Relaxed structures from a DFT study of a Si dangling bond (backed by three Si) near the interface of HfSiO4 on Si(001)

They can include metastable forms and reference structures, such as a clean host or a free molecule. Learned potentials proposed many of the starting structures, and made any amorphous part.

A periodic cell (H7Hf38O176Si246, net moment 1 μB), relaxed in HSE06:
467
Lattice="10.8885 10.8885 0 -10.8885 10.8885 0 -1.2979 0.0441 32.6726" pbc="T T T"
O 1.19 3.936 0.1
O 3.596 6.818 0.098
O 1.19 14.825 0.1
O 3.596 17.707 0.099
O -1.64 12.315 0.165
O 9.249 12.315 0.165
Si 4.825 5.772 0.447
Si 4.824 16.661 0.448
Si 0.245 5.227 0.475
Si -5.263 10.248 0.464
Si 5.626 10.248 0.463
Si 0.244 16.116 0.476
Si -3.464 8.659 0.648
Si 7.425 8.659 0.648
Si -2.779 13.39 0.638
Si 8.109 13.39 0.638
Si 2.551 7.927 0.735
Si -0.537 11.234 0.71
Si 10.351 11.234 0.71
Si 2.55 18.815 0.736
Si 2.272 2.887 0.767
Si 2.272 13.776 0.767
Si -1.566 4.184 1.742
Si -1.566 15.072 1.742
Si -4.443 6.875 1.806
Si 6.446 6.875 1.805
Si -4.402 12.131 1.772
Si 6.487 12.131 1.771
Si 3.842 4.152 1.911
Si -7.045 9.527 1.867
Si 3.844 9.527 1.866
Si -1.705 9.576 1.9
Si 9.184 9.576 1.9
Si 3.842 15.041 1.912
Si 1.038 1.415 2.063
Si 1.104 6.73 2.071
Si 1.039 12.303 2.063
Si 1.103 17.618 2.072
Si -3.004 5.492 3.1
Si -3.004 16.38 3.1
Si -0.333 8.177 3.233
Si -8.421 10.884 3.242
Si 2.468 10.883 3.242
Si -5.696 13.574 3.158
Si 5.192 13.574 3.158
Si -0.334 19.066 3.233
Si -0.315 2.851 3.301
Si -5.766 8.151 3.293
Si 5.123 8.151 3.293
Si -3.036 10.921 3.292
Si 7.852 10.921 3.292
Si -0.315 13.739 3.3
Si 2.506 5.43 3.393
Si 2.506 16.319 3.394
Si -4.327 14.975 4.501
Si 6.561 14.974 4.502
Si -1.699 6.82 4.571
Si -4.391 9.536 4.626
Si 1.079 9.526 4.576
Si 6.498 9.535 4.626
Si -7.081 12.275 4.581
Si -1.669 12.319 4.61
Si 3.807 12.275 4.581
Si 9.22 12.319 4.611
Si -1.7 17.708 4.571
Si 1.078 20.414 4.577
Si 1.079 4.105 4.69
Si 3.82 6.828 4.706
Si 1.079 14.994 4.69
Si 3.819 17.717 4.706
Si -0.277 10.922 5.921
Si 10.611 10.922 5.921
Si -5.672 16.316 5.946
Si 5.216 16.316 5.946
Si 2.443 2.711 5.984
Si -0.315 5.493 5.965
Si -3.026 8.171 5.969
Si 2.419 8.199 5.993
Si 7.862 8.17 5.969
Si -5.746 10.915 5.965
Si 5.143 10.915 5.965
Si 2.443 13.599 5.984
Si -3.016 13.662 5.962
Si 7.873 13.661 5.962
Si -0.316 16.381 5.965
Si 2.418 19.088 5.993
Si -1.652 4.119 7.333
Si -4.36 6.8 7.344
Si 1.05 6.839 7.323
Si -7.104 9.563 7.342
Si -1.639 9.554 7.28
Si 3.785 9.563 7.343
Si 9.249 9.553 7.281
Si -9.816 12.246 7.334
Si 1.073 12.246 7.334
Si -4.375 12.284 7.303
Si 6.513 12.282 7.303
Si -7.068 14.983 7.3
Si -1.652 15.007 7.334
Si 3.82 14.983 7.298
Si -4.36 17.688 7.345
Si 1.048 17.728 7.323
Si 2.44 5.467 8.637
Si -3.008 10.906 8.638
Si 7.88 10.904 8.639
Si 2.439 16.356 8.636
Si -0.288 2.74 8.681
Si -3 5.46 8.719
Si -5.739 8.179 8.685
Si -0.296 8.206 8.669
Si 5.149 8.178 8.686
Si -8.461 10.907 8.717
Si 2.428 10.908 8.716
Si -5.721 13.638 8.671
Si -0.288 13.629 8.68
Si 5.168 13.638 8.669
Si -3 16.348 8.72
Si -0.298 19.094 8.67
Si -1.676 1.372 10.018
Si 1.102 4.111 10.012
Si -7.12 6.817 10.032
Si 3.769 6.817 10.035
Si -1.639 6.853 10.04
Si -4.351 9.549 10.023
Si 6.538 9.546 10.026
Si -7.07 12.289 10.028
Si -1.676 12.262 10.019
Si 3.819 12.29 10.027
Si 1.101 15.001 10.012
Si -1.641 17.741 10.043
Si -4.381 4.093 10.059
Si -9.828 9.529 10.054
Si 1.061 9.529 10.054
Si -4.381 14.982 10.062
Si -3.042 2.7 11.41
Si -5.751 5.473 11.397
Si -0.256 5.486 11.357
Si -8.469 8.166 11.421
Si -3.007 8.191 11.413
Si 2.421 8.169 11.424
Si -11.212 10.895 11.37
Si -5.708 10.923 11.373
Si -0.322 10.897 11.369
Si 5.18 10.924 11.372
Si -3.041 13.591 11.414
Si -8.401 13.669 11.379
Si 2.488 13.671 11.377
Si -5.751 16.361 11.401
Si -0.257 16.375 11.36
Si -3.01 19.075 11.419
Si -1.645 4.117 12.646
Si -9.792 12.268 12.62
Si 1.097 12.271 12.618
Si -7.059 9.556 12.704
Si 3.83 9.559 12.706
Si -1.647 15.009 12.653
Si -4.398 6.832 12.751
Si 1.066 6.803 12.806
Si -1.663 9.56 12.786
Si -4.405 12.242 12.831
Si 6.482 12.243 12.83
Si -7.062 15.01 12.814
Si 3.827 15.011 12.813
Si -4.403 17.718 12.762
Si 1.067 17.69 12.807
Si -1.664 20.446 12.789
Si -0.24 2.757 13.913
Si -0.237 13.648 13.914
Si -3.036 5.404 14.026
Si -8.448 10.929 13.988
Si 2.442 10.936 13.987
Si -3.043 16.293 14.042
Si -5.722 8.245 14.127
Si -0.325 8.173 14.142
Si 5.164 8.244 14.138
Si -0.323 19.059 14.144
Si 2.461 5.472 14.187
Si -3.049 10.861 14.197
Si 7.838 10.861 14.197
Si -5.743 13.631 14.226
Si 5.151 13.636 14.225
Si 2.467 16.365 14.19
Si -1.587 1.447 15.27
Si -1.586 12.337 15.269
Si 1.05 4.037 15.396
Si -1.802 6.827 15.412
Si -9.741 9.557 15.371
Si 1.146 9.564 15.366
Si 1.053 14.928 15.397
Si -1.801 17.717 15.419
Si -7.032 6.874 15.53
Si 3.836 6.875 15.533
Si -7.224 12.27 15.488
Si 3.666 12.277 15.487
Si -4.282 4.074 15.553
Si -4.29 14.946 15.566
Si -4.37 9.488 15.671
Si 6.517 9.492 15.675
Si -0.501 5.305 16.562
Si -11.026 11.077 16.562
Si -0.138 11.079 16.563
Si -0.5 16.192 16.564
Si -5.247 16.791 16.623
Si -5.263 5.876 16.688
Si -2.53 2.967 16.782
Si -8.154 8.531 16.805
Si 2.725 8.541 16.805
Si -5.997 10.789 16.81
Si 4.889 10.794 16.81
Si -2.527 13.851 16.787
Si -3.561 7.542 16.875
Si -8.889 13.326 16.86
Si 2.001 13.328 16.864
Si -3.559 18.439 16.878
O -1.526 4.202 17.218
O -1.525 15.088 17.218
O -9.994 12.15 17.309
O 0.895 12.151 17.312
O -7.052 9.648 17.507
O 3.833 9.652 17.502
H -0.904 10.336 17.592
H -0.904 21.222 17.591
O 0.307 6.182 17.659
O 0.31 17.066 17.663
O -2.683 2.06 18.096
H -5.646 5.51 18.073
O -5.536 11.696 18.101
O 5.347 11.701 18.102
O -2.676 12.943 18.1
O -8.816 8.207 18.264
O 2.06 8.226 18.263
O -8.541 13.854 18.346
O 2.346 13.853 18.352
O -3.25 7.535 18.485
O -3.251 18.432 18.487
Hf 0.587 7.165 19.293
Hf 0.586 18.057 19.293
O -7.732 11.543 19.618
O 3.152 11.539 19.618
Si -6.1 11.893 19.598
Si 4.784 11.893 19.6
O -0.97 8.563 19.764
O -11.211 11.343 19.824
O -0.319 11.34 19.828
O -0.968 19.452 19.766
Hf -7.691 9.426 19.881
Hf 3.193 9.425 19.882
Hf -2.054 1.73 19.951
O -1.07 5.889 20.009
O 4.16 7.746 20.036
Hf -2.053 12.618 19.957
Hf -9.358 13.006 19.988
Hf 1.523 12.999 19.989
O -1.076 16.779 20.006
O -6.739 7.741 20.068
O -0.111 3.266 20.156
O -5.793 13.344 20.21
O 5.085 13.344 20.216
O -0.116 14.152 20.154
O -6.526 15.949 20.221
O 1.968 6.258 20.284
O -9.615 9.228 20.317
O 1.271 9.219 20.331
O -3.384 11.287 20.305
O 7.502 11.29 20.303
O 4.34 15.947 20.252
O 1.95 17.149 20.307
O -2.556 3.645 20.447
Hf -2.643 7.295 20.355
O -2.559 14.533 20.45
Hf -2.644 18.188 20.355
Si -0.227 9.845 20.497
O -5.687 10.546 20.469
O 5.199 10.548 20.471
Si -0.226 20.738 20.494
Si -1.169 4.394 20.723
Si 3.536 6.385 20.693
Si -1.172 15.285 20.721
Si 3.516 17.272 20.722
Si -6.626 14.527 20.986
Si 4.25 14.518 21.003
O -8.166 14.085 21.075
O 2.71 14.072 21.086
O -3.297 8.99 21.263
O 7.593 8.995 21.265
Si -4.267 10.368 21.439
Si 6.62 10.371 21.438
O -3.831 6.234 21.659
O -3.83 17.127 21.658
O 1.386 11.843 21.884
O -9.499 11.852 21.882
O -7.72 9.771 22.047
O 3.17 9.769 22.047
O -1.558 1.659 22.103
O -0.62 9.909 22.056
O -1.559 12.548 22.107
O -0.611 20.8 22.054
O -0.928 4.74 22.295
O -7.27 6.602 22.299
O 3.638 6.609 22.27
O -1.595 7.366 22.341
O -0.928 15.632 22.293
O -1.595 18.258 22.341
O -5.973 14.779 22.482
O 4.909 14.77 22.495
O -5.15 9.25 22.605
O 5.738 9.251 22.605
Si -8.225 11.192 22.709
Si 2.662 11.187 22.711
O -3.97 11.455 22.656
O 6.918 11.459 22.654
O 3.819 12.249 22.931
O -7.065 12.251 22.924
Si -2.869 12.557 23.123
Si 8.022 12.559 23.12
Si -1.228 6.044 23.216
Hf -3.541 8.007 23.188
Si -1.226 16.936 23.215
Hf -3.54 18.899 23.188
Hf -4.327 5.041 23.325
Hf -6.755 8.202 23.33
Hf 4.135 8.199 23.327
Hf -11.073 11.287 23.306
Hf -0.187 11.282 23.309
Hf -4.325 15.933 23.323
O -3.543 3.113 23.365
O -3.55 13.998 23.367
O -5.15 6.968 23.887
O 5.74 6.968 23.888
O -8.8 7.994 24.032
O 2.092 7.986 24.027
O -2.634 16.798 24.049
O -2.636 5.908 24.051
O -9.046 10.902 24.089
O 1.841 10.895 24.09
O 0.045 6.193 24.173
Hf -6.318 13.585 24.19
Hf 4.563 13.581 24.2
O 0.046 17.085 24.173
O -1.981 11.884 24.35
O 8.909 11.887 24.347
O -3.034 9.13 24.661
O 7.856 9.134 24.661
Si 1.34 6.82 24.882
Si 1.338 17.714 24.885
O -0.237 20.924 24.95
O -0.239 10.03 24.951
O -5.22 12.214 25.019
O 5.667 12.212 25.021
O -5.263 4.387 25.163
O 2.43 5.665 25.222
O -6.925 9.216 25.177
O 3.962 9.215 25.177
O -5.261 15.279 25.159
O 2.428 16.558 25.227
O -7.873 14.016 25.326
O 3.007 14.017 25.332
Hf -9.153 9.442 25.721
Hf 1.737 9.438 25.721
Hf -2.03 10.319 25.799
Hf 8.86 10.323 25.798
Si 2.527 4.39 26.213
O 0.955 7.685 26.192
Si 2.523 15.283 26.217
O 0.951 18.579 26.194
Si -4.981 11.997 26.577
Si 5.907 11.994 26.579
Si -6.375 9.285 26.704
Si 4.514 9.282 26.703
O 1.077 4.267 26.944
O -3.451 11.563 26.917
O 7.439 11.565 26.917
O 1.073 15.16 26.948
O -1.067 1.177 26.965
O -1.067 12.063 26.964
O -5.255 8.18 27.08
O 5.633 8.176 27.078
O -5.84 10.749 27.078
O 5.051 10.745 27.08
Hf -5.178 4.43 27.212
O -9.696 10.645 27.205
O 1.193 10.643 27.203
Hf -5.176 15.32 27.208
O -5.249 13.394 27.303
O 5.635 13.392 27.305
O -1.912 9.18 27.416
O -7.295 15.501 27.446
O 3.591 15.502 27.449
O -1.912 20.072 27.415
O -7.74 9.123 27.535
O 3.148 9.12 27.535
O -3.263 4.723 27.742
O -3.262 15.612 27.741
Si -10.688 11.665 27.828
Si 0.201 11.664 27.827
O -9.768 12.901 28.411
O 1.121 12.9 28.41
O -5.709 6.149 28.648
Si -5.103 7.658 28.631
Si 5.786 7.657 28.63
O -5.708 17.036 28.647
Hf -2.486 11.985 28.678
Hf 8.402 11.985 28.679
Hf 0.594 4.094 28.785
Hf 0.593 14.981 28.789
O -1.325 3.209 28.885
Si -2.421 8.895 28.912
O -1.326 14.096 28.886
Si -2.421 19.785 28.911
Si -2.245 4.597 28.99
O -3.52 7.693 29.003
Si -2.246 15.484 28.99
O -3.519 18.582 29
O -0.925 5.604 29.071
O -7.363 11.732 29.084
O 3.525 11.731 29.083
O -0.926 16.491 29.074
O -11.483 11.188 29.191
O -0.594 11.187 29.19
O -3.045 10.271 29.476
O 7.842 10.271 29.476
O -6 8.563 29.6
O 4.889 8.562 29.598
Si -8.591 12.582 29.59
Si 2.297 12.581 29.59
O -5.636 14.704 29.557
O 5.254 14.706 29.558
Hf 3.678 5.041 29.711
O 1.612 5.712 29.651
Hf -7.55 9.781 29.69
Hf 3.34 9.78 29.689
Hf 3.677 15.93 29.712
O 1.611 16.6 29.654
O -1.095 8.503 29.832
O -3.715 12.966 29.785
O 7.174 12.968 29.785
O -1.096 19.392 29.831
O -9.285 8.783 29.939
O 1.603 8.783 29.938
O -8.489 14.195 29.894
O 2.4 14.194 29.895
O -3.164 4.55 30.332
O -3.166 15.437 30.332
Si -4.337 3.4 30.435
Hf 0.168 7.012 30.412
Si -4.338 14.287 30.434
Hf 0.167 17.9 30.413
O -9.323 11.557 30.619
O 1.565 11.557 30.619
Hf -10.708 10.098 30.753
Hf 0.181 10.099 30.753
O 3.964 5.385 31.601
O -7.045 10.261 31.588
O 3.844 10.26 31.587
O 3.964 16.273 31.602
O -0.944 6.095 31.743
O -0.946 16.984 31.744
H -4.336 8.302 31.954
H 6.554 8.303 31.953
O -4.764 14.074 31.969
O 6.125 14.076 31.969
O 0.408 8.42 32.067
O -11.927 10.784 32.075
O -1.039 10.784 32.075
O 0.407 19.308 32.068
H -9.223 13.12 32.339
H 1.665 13.121 32.338

A periodic cell (H7Hf38O176Si246, charge -1), relaxed in HSE06:
467
Lattice="10.8885 10.8885 0 -10.8885 10.8885 0 -1.2979 0.0441 32.6726" pbc="T T T"
O 1.194 3.937 0.099
O 3.597 6.819 0.097
O 1.193 14.825 0.1
O 3.598 17.707 0.097
O -1.636 12.315 0.165
O 9.252 12.315 0.164
Si 4.826 5.772 0.446
Si 4.826 16.661 0.447
Si 0.246 5.227 0.476
Si -5.262 10.248 0.46
Si 5.627 10.248 0.459
Si 0.246 16.115 0.477
Si -3.462 8.66 0.649
Si 7.426 8.659 0.648
Si -2.776 13.389 0.639
Si 8.112 13.389 0.639
Si 2.552 7.927 0.734
Si -0.534 11.233 0.711
Si 10.353 11.234 0.711
Si 2.552 18.815 0.735
Si 2.275 2.888 0.768
Si 2.275 13.776 0.769
Si -1.563 4.184 1.742
Si -1.564 15.072 1.743
Si -4.441 6.876 1.805
Si 6.447 6.875 1.805
Si -4.4 12.131 1.772
Si 6.488 12.131 1.771
Si 3.845 4.153 1.913
Si -7.043 9.528 1.865
Si 3.845 9.527 1.865
Si -1.703 9.576 1.902
Si 9.185 9.577 1.902
Si 3.845 15.042 1.913
Si 1.04 1.415 2.064
Si 1.105 6.73 2.071
Si 1.041 12.303 2.064
Si 1.105 17.619 2.072
Si -3.001 5.492 3.101
Si -3.002 16.381 3.101
Si -0.331 8.177 3.235
Si -8.418 10.884 3.243
Si 2.471 10.884 3.243
Si -5.694 13.574 3.159
Si 5.195 13.574 3.159
Si -0.331 19.066 3.235
Si -0.312 2.852 3.302
Si -5.764 8.153 3.293
Si 5.124 8.152 3.293
Si -3.034 10.922 3.293
Si 7.854 10.922 3.293
Si -0.312 13.74 3.302
Si 2.508 5.431 3.395
Si 2.508 16.32 3.395
Si -4.326 14.976 4.504
Si 6.564 14.976 4.503
Si -1.697 6.82 4.573
Si -4.389 9.536 4.628
Si 1.081 9.527 4.579
Si 6.5 9.536 4.628
Si -7.08 12.276 4.583
Si -1.667 12.32 4.613
Si 3.81 12.276 4.582
Si 9.222 12.32 4.612
Si -1.698 17.709 4.573
Si 1.081 20.416 4.578
Si 1.081 4.106 4.692
Si 3.821 6.83 4.708
Si 1.081 14.995 4.692
Si 3.822 17.72 4.707
Si -0.275 10.924 5.924
Si 10.613 10.924 5.924
Si -5.67 16.317 5.949
Si 5.22 16.32 5.947
Si 2.446 2.713 5.988
Si -0.313 5.493 5.968
Si -3.024 8.172 5.971
Si 2.421 8.201 5.996
Si 7.864 8.171 5.972
Si -5.744 10.916 5.968
Si 5.145 10.916 5.968
Si 2.446 13.601 5.986
Si -3.014 13.663 5.965
Si 7.876 13.663 5.965
Si -0.313 16.382 5.967
Si 2.421 19.09 5.996
Si -1.649 4.119 7.338
Si -4.357 6.803 7.349
Si 1.052 6.84 7.326
Si -7.102 9.566 7.347
Si -1.637 9.555 7.283
Si 3.788 9.564 7.346
Si 9.251 9.555 7.283
Si -9.813 12.248 7.339
Si 1.075 12.248 7.337
Si -4.374 12.285 7.306
Si 6.516 12.284 7.306
Si -7.066 14.984 7.304
Si -1.651 15.009 7.338
Si 3.825 14.987 7.298
Si -4.358 17.69 7.349
Si 1.05 17.73 7.326
Si 2.443 5.469 8.643
Si -3.005 10.908 8.642
Si 7.882 10.905 8.643
Si 2.444 16.357 8.637
Si -0.285 2.742 8.687
Si -2.996 5.462 8.724
Si -5.736 8.182 8.691
Si -0.293 8.208 8.672
Si 5.151 8.179 8.691
Si -8.458 10.91 8.723
Si 2.431 10.91 8.72
Si -5.718 13.64 8.676
Si -0.286 13.631 8.684
Si 5.17 13.642 8.67
Si -2.999 16.349 8.725
Si -0.296 19.095 8.674
Si -1.674 1.372 10.023
Si 1.107 4.113 10.019
Si -7.119 6.82 10.037
Si 3.772 6.818 10.042
Si -1.633 6.854 10.047
Si 6.541 9.547 10.03
Si -4.349 9.554 10.03
Si -7.068 12.293 10.035
Si -1.675 12.265 10.023
Si 3.823 12.294 10.028
Si 1.106 15.004 10.013
Si -1.639 17.743 10.047
Si -4.378 4.094 10.063
Si -9.828 9.531 10.059
Si 1.064 9.53 10.058
Si -4.381 14.985 10.069
Si -3.04 2.7 11.416
Si -5.751 5.473 11.401
Si -0.246 5.492 11.368
Si -8.47 8.168 11.427
Si -3.002 8.195 11.417
Si 2.424 8.173 11.428
Si -11.213 10.894 11.379
Si -5.702 10.933 11.383
Si -0.319 10.899 11.371
Si 5.18 10.927 11.372
Si -3.037 13.594 11.418
Si -8.393 13.676 11.39
Si 2.488 13.671 11.38
Si -5.748 16.364 11.41
Si -0.254 16.374 11.36
Si -3.012 19.074 11.425
Si -1.639 4.118 12.648
Si -9.789 12.27 12.622
Si 1.097 12.271 12.625
Si -7.059 9.562 12.706
Si 3.839 9.558 12.708
Si -1.648 15.019 12.654
Si -4.396 6.834 12.751
Si 1.083 6.803 12.821
Si -1.659 9.563 12.792
Si 6.487 12.237 12.835
Si -4.406 12.258 12.846
Si -7.057 15.015 12.831
Si 3.827 15.01 12.817
Si -4.4 17.721 12.772
Si 1.061 17.694 12.812
Si -1.667 20.444 12.798
Si -0.235 2.759 13.92
Si -0.244 13.649 13.912
Si -3.033 5.405 14.025
Si -8.446 10.935 13.995
Si 2.443 10.93 13.986
Si -3.052 16.281 14.047
Si -5.722 8.249 14.127
Si -0.313 8.181 14.146
Si 5.152 8.236 14.144
Si 2.498 5.501 14.215
Si 7.824 10.844 14.212
Si -3.042 10.87 14.199
Si 5.149 13.629 14.227
Si 2.462 16.364 14.189
Si -0.342 19.045 14.159
Si -5.714 13.665 14.254
Si -1.59 1.44 15.266
Si -1.593 12.352 15.283
Si 1.066 4.047 15.39
Si -1.796 6.83 15.408
Si -9.748 9.556 15.366
Si 1.163 9.558 15.382
Si 1.042 14.932 15.397
Si -1.845 17.721 15.431
Si -4.282 4.073 15.548
Si -7.034 6.875 15.526
Si -7.216 12.286 15.484
Si 3.666 12.267 15.492
Si 3.946 6.823 15.579
Si -4.334 15.05 15.612
Si 6.517 9.449 15.689
Si -4.369 9.494 15.668
Si -0.496 5.301 16.554
Si -11.025 11.079 16.563
Si -0.132 11.086 16.561
Si -0.521 16.201 16.553
Si -5.261 5.878 16.681
Si -2.528 2.965 16.774
Si -8.158 8.535 16.798
Si 2.762 8.491 16.788
Si -6.001 10.796 16.806
Si 4.897 10.777 16.807
Si -2.572 13.884 16.775
Si -3.559 7.545 16.867
Si -8.886 13.331 16.859
Si 2.001 13.333 16.857
Si -3.668 18.332 16.895
Si -5.383 16.66 17.001
O -1.522 4.198 17.209
O -1.526 15.088 17.219
O -9.993 12.153 17.31
O 0.898 12.157 17.324
O 3.836 9.643 17.519
O -7.055 9.651 17.506
H -0.899 10.339 17.588
H -0.9 21.228 17.597
O 0.3 6.177 17.661
O 0.305 17.066 17.654
O -2.684 2.068 18.096
H -5.642 5.514 18.067
O -5.54 11.696 18.103
O 5.346 11.7 18.097
O -2.695 12.963 18.094
O -8.814 8.209 18.262
O 2.087 8.193 18.258
O 2.351 13.864 18.345
O -8.548 13.853 18.352
O -3.253 7.537 18.481
O -3.229 18.445 18.485
Hf 0.593 7.17 19.283
Hf 0.58 18.052 19.281
O -7.736 11.54 19.619
O 3.151 11.544 19.618
Si -6.105 11.893 19.598
Si 4.782 11.894 19.593
O -0.971 8.562 19.76
Hf 3.194 9.417 19.831
O -11.21 11.346 19.828
O -0.33 11.347 19.819
O -0.965 19.452 19.768
Hf -2.055 1.735 19.947
Hf -7.694 9.423 19.863
Hf -2.064 12.628 19.936
O -1.077 5.891 20.008
Hf -9.367 12.999 19.98
Hf 1.519 12.999 19.967
O -1.074 16.78 20.007
O -6.74 7.74 20.069
O 4.147 7.749 20.095
O -0.12 14.153 20.149
O -0.12 3.264 20.153
O -5.801 13.339 20.222
O 5.086 13.345 20.212
O 4.337 15.948 20.249
O 1.947 6.261 20.308
Hf -2.642 7.299 20.346
O -9.613 9.235 20.316
O 1.272 9.236 20.295
O -3.389 11.291 20.3
O 7.506 11.293 20.303
O -6.551 15.947 20.256
O 1.947 17.148 20.299
Hf -2.648 18.191 20.335
O -2.562 3.647 20.453
Si -0.227 9.851 20.481
O -5.691 10.544 20.467
O 5.201 10.549 20.463
O -2.562 14.537 20.458
Si -0.224 20.738 20.492
Si -1.173 4.397 20.721
Si 3.514 6.38 20.722
Si -1.172 15.286 20.721
Si 3.511 17.272 20.718
Si -6.641 14.519 20.996
Si 4.243 14.516 20.994
O -8.179 14.066 21.083
O 2.705 14.07 21.076
O -3.299 8.992 21.259
O 7.591 8.995 21.259
Si -4.269 10.37 21.43
Si 6.618 10.37 21.43
O -3.833 6.236 21.656
O -3.834 17.127 21.661
O -9.506 11.845 21.887
O 1.379 11.848 21.876
O -7.722 9.768 22.048
O 3.163 9.769 22.039
O -0.612 9.906 22.044
O -1.56 1.661 22.107
O -1.562 12.546 22.104
O -0.614 20.798 22.053
O -0.928 4.742 22.294
O -7.278 6.6 22.296
O 3.608 6.59 22.304
O -1.6 7.368 22.344
O -0.924 15.632 22.293
O -1.6 18.259 22.351
O -5.983 14.768 22.492
O 4.903 14.77 22.489
O -5.153 9.248 22.601
O 5.736 9.253 22.6
Si -8.23 11.186 22.709
Si 2.655 11.185 22.696
O -3.974 11.452 22.652
O 6.914 11.457 22.651
O -7.07 12.245 22.935
O 3.812 12.249 22.928
Si -2.874 12.557 23.116
Si 8.016 12.557 23.118
Si -1.232 6.044 23.215
Hf -3.547 8.007 23.18
Si -1.233 16.933 23.216
Hf -3.547 18.897 23.176
Hf -4.332 5.043 23.313
Hf -6.762 8.204 23.321
Hf 4.122 8.206 23.307
Hf -11.078 11.286 23.302
Hf -0.192 11.286 23.292
Hf -4.333 15.938 23.308
O -3.554 3.109 23.364
O -3.56 13.994 23.366
O -5.155 6.965 23.881
O 5.733 6.968 23.878
O -2.641 5.902 24.048
O -8.807 7.991 24.032
O 2.077 7.993 24.026
O -9.05 10.896 24.091
O 1.835 10.898 24.08
O -2.639 16.784 24.051
O 0.036 6.192 24.18
Hf -6.317 13.579 24.192
Hf 4.562 13.578 24.188
O 0.038 17.078 24.18
O -1.988 11.882 24.345
O 8.901 11.883 24.348
O -3.038 9.125 24.661
O 7.851 9.124 24.662
Si 1.332 6.823 24.883
O -0.243 10.032 24.944
Si 1.332 17.71 24.886
O -5.221 12.205 25.022
O 5.666 12.211 25.017
O -0.242 20.921 24.95
O -5.265 4.386 25.161
O 2.423 5.67 25.227
O -6.929 9.213 25.176
O 3.955 9.209 25.171
O -5.265 15.276 25.165
O 2.426 16.558 25.228
O -7.875 14.017 25.326
O 3.009 14.016 25.328
Hf -9.16 9.44 25.715
Hf 1.728 9.442 25.706
Hf -2.034 10.32 25.788
Hf 8.852 10.316 25.79
Si 2.526 4.392 26.211
O 0.949 7.691 26.193
Si 2.524 15.28 26.214
O 0.948 18.576 26.196
Si -4.983 11.991 26.579
Si 5.904 11.992 26.575
Si -6.378 9.28 26.7
Si 4.509 9.279 26.695
O 1.075 4.265 26.944
O -3.452 11.561 26.919
O 7.434 11.559 26.916
O 1.075 15.155 26.947
O -1.07 1.176 26.965
O -1.068 12.065 26.964
O -5.258 8.174 27.076
O 5.631 8.176 27.075
O -5.839 10.741 27.082
O 5.044 10.743 27.072
Hf -5.178 4.426 27.202
O -9.696 10.643 27.205
O 1.196 10.648 27.196
Hf -5.177 15.315 27.202
O -5.253 13.388 27.306
O 5.636 13.388 27.304
O -1.912 9.184 27.412
O -7.298 15.499 27.447
O 3.591 15.499 27.447
O -1.912 20.072 27.415
O -7.74 9.118 27.537
O 3.149 9.118 27.536
O -3.263 4.72 27.737
O -3.262 15.607 27.739
Si -10.691 11.662 27.826
Si 0.201 11.663 27.822
O -9.771 12.898 28.412
O 1.119 12.899 28.411
O -5.707 6.144 28.646
Si -5.103 7.654 28.627
Si 5.785 7.654 28.625
O -5.707 17.032 28.644
Hf -2.486 11.981 28.676
Hf 8.399 11.979 28.675
Hf 0.593 4.091 28.784
Hf 0.594 14.98 28.787
O -1.326 3.207 28.883
Si -2.42 8.894 28.906
O -1.325 14.095 28.886
Si -2.421 19.782 28.908
Si -2.247 4.595 28.985
O -3.518 7.692 28.995
Si -2.246 15.482 28.987
O -3.519 18.579 28.995
O -0.927 5.602 29.069
O -7.367 11.729 29.083
O 3.523 11.729 29.083
O -0.927 16.489 29.071
O -11.485 11.184 29.19
O -0.592 11.182 29.186
O -3.045 10.267 29.475
O 7.84 10.266 29.475
O -5.997 8.558 29.598
O 4.892 8.558 29.599
Si -8.595 12.579 29.591
Si 2.295 12.579 29.591
O -5.637 14.7 29.562
O 5.251 14.699 29.56
Hf 3.679 5.037 29.708
O 1.61 5.71 29.65
Hf -7.548 9.776 29.685
Hf 3.341 9.775 29.682
Hf 3.679 15.926 29.709
O 1.611 16.598 29.652
O -1.096 8.501 29.828
O -3.713 12.964 29.784
O 7.175 12.965 29.784
O -1.097 19.389 29.83
O -9.285 8.783 29.937
O 1.603 8.783 29.936
O -8.49 14.193 29.893
O 2.4 14.192 29.894
O -3.166 4.549 30.328
O -3.165 15.436 30.33
Si -4.336 3.397 30.433
Hf 0.166 7.009 30.41
Si -4.336 14.284 30.434
Hf 0.166 17.898 30.411
O -9.327 11.558 30.622
O 1.562 11.559 30.622
Hf -10.708 10.097 30.752
Hf 0.181 10.097 30.751
O 3.963 5.385 31.599
O -7.043 10.259 31.584
O 3.844 10.257 31.583
O 3.964 16.273 31.6
O -0.945 6.093 31.741
O -0.946 16.981 31.743
H -4.332 8.302 31.955
H 6.557 8.302 31.954
O -4.76 14.073 31.969
O 6.129 14.074 31.969
O 0.408 8.418 32.065
O -11.928 10.781 32.075
O -1.039 10.781 32.074
O 0.408 19.306 32.065
H -9.22 13.12 32.341
H 1.668 13.121 32.341
